Relaxed crystal structures

Y2GaN3 (C2/c), relaxed in r2SCAN:
{"group": "C2/c", "cell": {"a": 5.53, "b": 10.398, "c": 11.348, "beta": 93.92}, "sites": [["Y", "8f", 0.2229, 0.1076, 0.4266], ["Y", "8f", 0.2381, 0.21, 0.8511], ["Ga", "8f", 0.2243, 0.4969, 0.3384], ["N", "4e", 0, 0.6108, 0.25], ["N", "4e", 0, 0.9773, 0.25], ["N", "8f", 0.1591, 0.3176, 0.3742], ["N", "8f", 0.2037, 0.1022, 0.0238]]}
